Relaxed surfaces of AlVO4 (Cmcm)

Miller indices refer to the conventional cell with roughly a = 5.5 Å, b = 8.1 Å, c = 5.8 Å. A slab's termination, or an adsorbate's site, needn't be the most stable one. Unless it was free, the lattice is the bulk crystal's, which may come from another functional.

A (010) slab (6 Al, 24 O and 6 V atoms), relaxed in r2SCAN:
36
Lattice="5.4965 0 0 0 5.8218 0 0 0 26.6606" pbc="T T F"
O 1.395 4.283 7.35
O 4.101 4.283 7.35
Al 0 4.282 8.327
V 2.748 4.284 8.383
O 0 2.784 9.3
O 0 5.778 9.304
O 2.748 5.594 9.449
O 2.748 2.976 9.451
V 0 1.371 10.189
O 1.465 1.374 11.169
O 4.032 1.374 11.169
Al 2.748 2.85 11.282
Al 2.748 5.719 11.28
O 1.481 4.284 11.483
O 4.015 4.284 11.483
V 0 4.284 12.489
O 2.748 0.07 13.166
O 2.748 2.678 13.167
O 0 2.981 13.495
O 0 5.589 13.493
V 2.748 1.374 14.171
O 1.267 1.373 15.178
O 4.229 1.373 15.178
Al 0 2.808 15.381
Al 0 5.761 15.379
O 1.284 4.284 15.492
O 4.213 4.284 15.492
V 2.748 4.282 16.471
O 0 0.065 17.21
O 0 2.683 17.211
O 2.748 2.867 17.357
O 2.748 5.695 17.361
V 0 1.373 18.278
Al 2.748 1.371 18.334
O 1.353 1.372 19.31
O 4.144 1.372 19.31

A (010) slab (6 Al, 24 O and 6 V atoms), relaxed in r2SCAN:
36
Lattice="5.4965 0 0 0 5.8218 0 0 0 26.9278" pbc="T T F"
O 0 0.131 7.335
O 0 2.779 7.335
V 0 1.455 8.229
O 1.567 1.455 9.297
O 3.93 1.455 9.297
Al 2.748 0.056 9.611
Al 2.748 2.855 9.611
O 1.549 4.366 9.57
O 3.947 4.366 9.57
V 0 4.366 10.506
O 2.748 0.123 11.456
O 2.748 2.788 11.456
O 0 3.08 11.544
O 0 5.653 11.544
V 2.748 1.455 12.419
O 1.235 1.455 13.35
O 4.261 1.455 13.35
Al 0 0 13.464
Al 0 2.911 13.464
O 1.235 4.366 13.578
O 4.261 4.366 13.578
V 2.748 4.366 14.509
O 0 0.169 15.383
O 0 2.742 15.383
O 2.748 3.033 15.472
O 2.748 5.699 15.472
V 0 1.455 16.422
Al 2.748 2.967 17.317
Al 2.748 5.766 17.317
O 1.549 1.455 17.358
O 3.947 1.455 17.358
O 1.567 4.366 17.63
O 3.93 4.366 17.63
V 0 4.366 18.699
O 0 3.042 19.592
O 0 5.69 19.592

A (112) slab (10 Al, 40 O and 10 V atoms), relaxed in r2SCAN:
60
Lattice="4.8808 0 0 -1.3091 10.79 0 0 0 25.788" pbc="T T F"
O 3.179 0.356 6.914
O 3.733 8.798 6.897
O 3.248 3.09 7.288
O -0.687 5.857 7.381
V 3.252 10.378 7.503
O 0.783 0.9 7.616
Al 2.339 1.679 7.828
Al 3.604 7.393 7.953
V 4.102 4.308 8.162
O 1.939 6.987 8.52
O 0.786 3.842 8.681
O 2.757 9.879 9.024
O 3.226 4.548 9.563
O -0.519 7.705 9.615
O 2.404 1.948 9.67
V 1.149 7.072 9.997
O 0.228 10.126 10.047
Al 1.726 3.788 10.278
Al 3.539 9.226 10.53
V 2.404 0.527 10.774
O 1.985 8.171 10.88
O 1.189 5.597 10.976
O 0.233 2.988 11.086
O 4.029 0.004 11.297
O 1.548 0.852 12.135
O 2.618 3.827 12.09
O -0.726 9.01 12.301
V 4.269 3.259 12.476
O 3.333 6.363 12.506
Al 0 0 12.894
Al 1.786 5.395 12.894
O 0.239 4.427 13.282
V -0.698 7.531 13.312
O 4.298 1.78 13.487
O 0.953 6.963 13.698
O 2.024 9.939 13.653
O -0.458 10.786 14.491
O 3.339 7.802 14.702
O 2.383 5.193 14.812
O 1.587 2.619 14.908
V 1.168 10.263 15.014
Al 0.033 1.564 15.257
Al 1.846 7.002 15.51
O 3.343 0.664 15.741
V 2.423 3.718 15.791
O 1.168 8.842 16.118
O 4.091 3.085 16.173
O 0.346 6.242 16.225
O 0.815 0.911 16.764
O 2.786 6.948 17.107
O 1.633 3.803 17.267
V -0.53 6.482 17.626
Al -0.033 3.398 17.835
Al 1.233 9.111 17.96
O 2.788 9.89 18.172
V 0.32 0.412 18.285
O 4.258 4.933 18.407
O 0.324 7.7 18.5
O -0.161 1.992 18.891
O 0.393 10.434 18.874

A (011) slab (10 Al, 40 O and 10 V atoms), relaxed in r2SCAN:
60
Lattice="5.4965 0 0 0 9.9484 0 0 0 26.2758" pbc="T T F"
O 0 1.234 7.048
O 0 6.259 7.36
O 1.407 8.827 7.462
O 4.089 8.827 7.462
V 0 7.956 7.872
Al 2.748 9.547 8.441
V 0 1.589 8.57
O 0 3.326 8.615
Al 0 5.046 8.593
O 1.527 0.879 9.299
O 3.97 0.879 9.299
O 0 7.85 9.55
O 2.748 3.22 9.747
O 2.748 8.204 9.695
O 1.264 5.569 9.785
O 4.232 5.569 9.785
V 2.748 4.757 10.318
Al 2.748 1.571 10.631
Al 0 6.579 10.867
V 2.748 8.313 11.327
O 2.748 9.929 11.641
O 1.265 7.515 11.932
O 4.232 7.515 11.932
O 1.491 2.296 11.979
O 4.005 2.296 11.979
O 2.748 4.702 11.961
O 0 5.113 12.071
O 0 9.849 12.097
V 0 1.485 12.551
Al 2.748 3.271 13.138
Al 0 8.245 13.138
V 0 5.056 13.725
O 0 1.428 14.205
O 0 6.641 14.178
O 2.748 1.84 14.315
O 1.491 4.246 14.297
O 4.005 4.246 14.297
O 1.265 8.975 14.344
O 4.232 8.975 14.344
O 2.748 6.561 14.635
V 2.748 8.177 14.949
Al 0 9.911 15.409
Al 2.748 4.97 15.645
V 2.748 1.784 15.957
O 1.264 0.972 16.49
O 4.232 0.972 16.49
O 2.748 3.322 16.529
O 2.748 8.286 16.58
O 0 8.64 16.726
O 1.527 5.662 16.977
O 3.97 5.662 16.977
Al 0 1.495 17.683
O 0 3.216 17.661
V 0 4.953 17.705
Al 2.748 6.943 17.835
V 0 8.534 18.404
O 1.407 7.663 18.814
O 4.089 7.663 18.814
O 0 0.283 18.916
O 0 5.307 19.228
